Relaxed structures: Pm-3n V3Sb(100) on Fm-3m TiC(100)

2 cells of V3Sb(100) on 5 of TiC(100), with [01-1] along [01-3]; the film is strained by −1.3% and −1.3% in the plane and +0.8% along its normal. The learned potential PET-MAD placed the film on the substrate, for up to three pairs of terminations. DFT then relaxed up to 6 Å on each side of the interface, with the rest of the substrate held and the rest of the film rigid, and the same atoms of each slab alone.

The interface (30 C, 10 Sb, 30 Ti and 30 V atoms), relaxed in r2SCAN+rVV10:
100
Lattice="3.0589 6.1178 0 -6.1178 3.0589 0 0 0 38.4" pbc="T T F"
C -0.001 0 7.34
C -3.06 3.059 7.34
C -0.001 3.059 7.34
C -3.06 6.118 7.34
C -0.001 6.118 7.34
Ti -1.531 1.53 7.44
Ti -4.59 4.589 7.44
Ti -1.531 4.589 7.44
Ti 1.528 4.589 7.44
Ti -1.531 7.648 7.44
Ti -0.001 0.002 9.53
C -1.531 1.529 9.513
Ti -3.06 3.061 9.53
Ti -0.001 3.061 9.53
C -4.59 4.588 9.513
C -1.531 4.588 9.513
C 1.528 4.588 9.513
Ti -3.06 6.12 9.53
Ti -0.001 6.12 9.53
C -1.531 7.647 9.513
Ti -1.531 1.532 11.674
C -3.059 3.058 11.666
C 0 3.058 11.666
Ti -4.589 4.591 11.674
Ti -1.531 4.591 11.674
Ti 1.528 4.591 11.674
C -3.059 6.117 11.666
C 0 6.117 11.666
C 3.059 6.117 11.666
Ti -1.53 7.65 11.674
C -1.532 1.528 13.844
Ti -3.056 3.056 13.819
Ti -0.005 3.063 13.819
C -4.589 4.589 13.842
C -1.529 4.591 13.844
C 1.528 4.592 13.839
Ti -3.056 6.121 13.821
Ti -0.001 6.119 13.831
Ti 3.054 6.116 13.821
C -1.53 7.645 13.839
Ti -4.589 4.589 15.944
Ti -1.54 1.529 15.97
C -3.052 3.06 15.994
C -0.009 3.06 15.994
Ti -1.52 4.591 15.97
Ti 1.53 4.599 15.966
C -3.046 6.121 16.012
C -0.001 6.119 16.041
C 3.045 6.116 16.012
Ti -1.531 7.638 15.966
Ti -0.009 3.031 18.032
Ti -3.052 3.088 18.032
Ti -0.015 0.041 18.086
C -4.589 4.589 18.114
Ti -3.046 6.078 18.086
C 1.517 4.568 18.171
Ti -0.001 6.119 18.151
C -1.519 7.669 18.171
C -1.494 1.545 18.304
C -1.567 4.575 18.304
V 1.431 4.188 20.073
V -1.433 8.05 20.073
V -1.299 1.929 20.405
V -1.762 4.19 20.407
Sb -4.589 4.589 21.047
Sb -0.001 6.119 21.219
V 2.667 5.819 21.41
V -2.669 6.419 21.409
V -3.895 2.291 22.414
V 0.835 3.828 22.415
Sb -1.53 3.06 23.456
V 0.391 1.165 23.64
V -3.45 4.955 23.64
V -1.166 5.739 23.676
V 1.165 6.498 23.676
Sb -3.06 7.648 23.749
V -3.783 2.309 24.86
V 0.723 3.809 24.86
V -1.15 1.924 26.107
V -1.908 4.195 26.109
Sb -4.587 4.589 26.108
V 2.68 5.724 26.109
Sb 0.001 6.118 26.108
V -2.679 6.512 26.107
V -3.826 2.294 27.348
V 0.762 3.824 27.348
Sb -1.531 3.056 28.477
Sb -3.061 7.644 28.477
V 0.404 1.153 28.622
V -3.465 4.962 28.632
V -1.126 5.742 28.622
V 1.123 6.491 28.632
V -3.827 2.297 29.86
V 0.761 3.826 29.86
V -1.198 2.016 30.865
V -1.892 4.101 30.858
V 2.696 5.631 30.858
V -2.728 6.604 30.865
Sb -4.602 4.588 31.236
Sb -0.014 6.117 31.236

The strained slab of Pm-3n V3Sb(100) alone (10 Sb and 30 V atoms), relaxed in r2SCAN+rVV10:
40
Lattice="3.0589 6.1178 0 -6.1178 3.0589 0 0 0 25.6" pbc="T T F"
V 1.693 4.127 7.18
V -1.678 8.101 7.179
Sb -4.58 4.585 8.057
Sb 0.008 6.114 8.056
V -1.193 2.072 8.385
V -1.848 4.039 8.385
V 2.667 5.786 8.514
V -2.65 6.443 8.513
V -3.776 2.304 9.438
V 0.734 3.807 9.438
V 0.424 1.153 10.732
V -3.466 4.958 10.733
V -1.107 5.744 10.732
V 1.124 6.484 10.733
Sb -3.051 7.644 10.839
Sb -1.521 3.056 10.855
V -3.831 2.284 12.009
V 0.789 3.825 12.009
V -1.141 1.919 13.236
V -1.9 4.191 13.237
Sb -4.578 4.585 13.237
V 2.689 5.72 13.237
Sb 0.01 6.114 13.237
V -2.671 6.508 13.236
V -3.818 2.29 14.476
V 0.771 3.819 14.476
Sb -1.523 3.052 15.606
Sb -3.052 7.64 15.606
V 0.413 1.149 15.75
V -3.456 4.958 15.76
V -1.117 5.737 15.75
V 1.132 6.487 15.76
V -3.819 2.292 16.988
V 0.77 3.822 16.988
V -1.189 2.012 17.993
V -1.883 4.097 17.986
V 2.705 5.627 17.986
V -2.719 6.6 17.993
Sb -4.593 4.584 18.364
Sb -0.005 6.113 18.364

The interface (30 C, 10 Sb, 30 Ti and 30 V atoms), relaxed in r2SCAN+rVV10:
100
Lattice="3.0589 6.1178 0 -6.1178 3.0589 0 0 0 38.4" pbc="T T F"
C -0.001 0 7.264
C -3.06 3.059 7.264
C -0.001 3.059 7.264
C -3.06 6.118 7.264
C -0.001 6.118 7.264
Ti -1.531 1.53 7.365
Ti -4.59 4.589 7.365
Ti -1.531 4.589 7.365
Ti 1.528 4.589 7.365
Ti -1.531 7.648 7.365
C -1.531 1.529 9.438
C -4.59 4.588 9.438
C -1.531 4.588 9.438
C 1.528 4.588 9.438
C -1.531 7.647 9.438
Ti -0.001 0.002 9.454
Ti -3.06 3.061 9.454
Ti -0.001 3.061 9.454
Ti -3.06 6.12 9.454
Ti -0.001 6.12 9.454
Ti -1.531 1.532 11.598
C -3.059 3.058 11.591
C 0 3.058 11.591
Ti -4.589 4.591 11.598
Ti -1.531 4.591 11.598
Ti 1.528 4.591 11.598
C -3.059 6.117 11.591
C 0 6.117 11.591
C 3.059 6.117 11.591
Ti -1.53 7.65 11.598
Ti 0.001 0.001 13.734
Ti -3.057 3.059 13.742
Ti -0.009 3.064 13.74
Ti -3.056 6.117 13.733
Ti -0.004 6.119 13.736
C -1.53 1.537 13.778
C -4.589 4.586 13.78
C -1.53 4.586 13.771
C 1.528 4.591 13.755
C -1.529 7.649 13.767
Ti 1.529 4.585 15.849
C 0.008 0.02 15.922
Ti -1.516 1.546 15.884
Ti -4.602 4.588 15.859
Ti -1.553 4.576 15.901
C -3.07 6.104 15.897
C 0.005 6.128 15.887
Ti -1.513 7.653 15.876
C -0.009 3.049 15.971
C -3.065 3.062 15.986
Ti 0.01 6.098 17.906
Ti -3.071 6.159 17.928
C 1.532 4.608 18.004
Ti -3.073 9.138 17.974
Ti -3.106 3.025 18.095
Ti 0.028 3.155 18.08
C -1.514 4.666 18.184
C -1.529 7.584 18.156
C -1.528 1.473 18.398
C -4.611 4.618 18.509
V -1.446 6.05 20.169
V 0.042 1.404 20.313
V -3.882 5.156 20.383
V 0.832 6.871 20.368
Sb -3.436 7.867 20.435
Sb -1.818 3.417 20.552
V -4.169 2.55 21.517
V 0.473 4.041 21.567
Sb -4.97 4.811 22.839
Sb -0.389 6.345 22.778
V -1.53 2.107 22.867
V -2.3 4.474 22.928
V 2.296 5.98 22.87
V -3.061 6.728 22.852
V -4.183 2.525 24.026
V 0.394 4.061 24.041
V 0.027 1.378 25.291
Sb -1.897 3.285 25.29
V -3.817 5.194 25.29
V -1.503 5.966 25.291
V 0.771 6.723 25.29
Sb -3.427 7.873 25.29
V -4.191 2.522 26.495
V 0.397 4.052 26.495
Sb -4.955 4.817 27.7
Sb -0.367 6.346 27.7
V -1.521 2.157 27.763
V -2.274 4.417 27.763
V 2.315 5.946 27.763
V -3.05 6.746 27.763
V -4.192 2.524 29.035
V 0.397 4.053 29.035
V 0.138 1.417 30.167
V -3.934 5.157 30.169
V -1.391 6.006 30.167
V 0.654 6.687 30.169
Sb -1.897 3.287 30.31
Sb -3.426 7.875 30.31
V -4.197 2.534 31.269
V 0.392 4.063 31.269

The strained slab of Pm-3n V3Sb(100) alone (10 Sb and 30 V atoms), relaxed in r2SCAN+rVV10:
40
Lattice="3.0589 6.1178 0 -6.1178 3.0589 0 0 0 25.6" pbc="T T F"
Sb -1.879 3.305 7.183
Sb -3.408 7.893 7.183
V -1.264 6.059 7.572
V 0.565 6.668 7.572
V 0.025 1.391 7.69
V -3.784 5.219 7.69
V -4.192 2.598 8.578
V 0.435 4.009 8.577
V -1.498 2.155 9.837
V -2.259 4.45 9.841
V 2.326 5.978 9.841
V -3.024 6.745 9.837
Sb -4.938 4.832 10.003
Sb -0.349 6.362 10.014
V -4.179 2.556 11.12
V 0.421 4.049 11.12
V 0.044 1.394 12.374
Sb -1.879 3.301 12.374
V -3.799 5.21 12.374
V -1.485 5.982 12.374
V 0.789 6.739 12.374
Sb -3.409 7.889 12.374
V -4.174 2.538 13.579
V 0.415 4.068 13.579
V -1.503 2.173 14.846
V -2.256 4.433 14.847
Sb -4.937 4.832 14.783
V 2.333 5.962 14.847
Sb -0.349 6.362 14.783
V -3.032 6.762 14.846
V -4.174 2.54 16.119
V 0.414 4.069 16.119
V 0.156 1.433 17.251
V -3.917 5.173 17.253
V -1.374 6.022 17.251
V 0.672 6.703 17.253
Sb -1.879 3.303 17.394
Sb -3.409 7.891 17.394
V -4.179 2.55 18.353
V 0.41 4.079 18.353
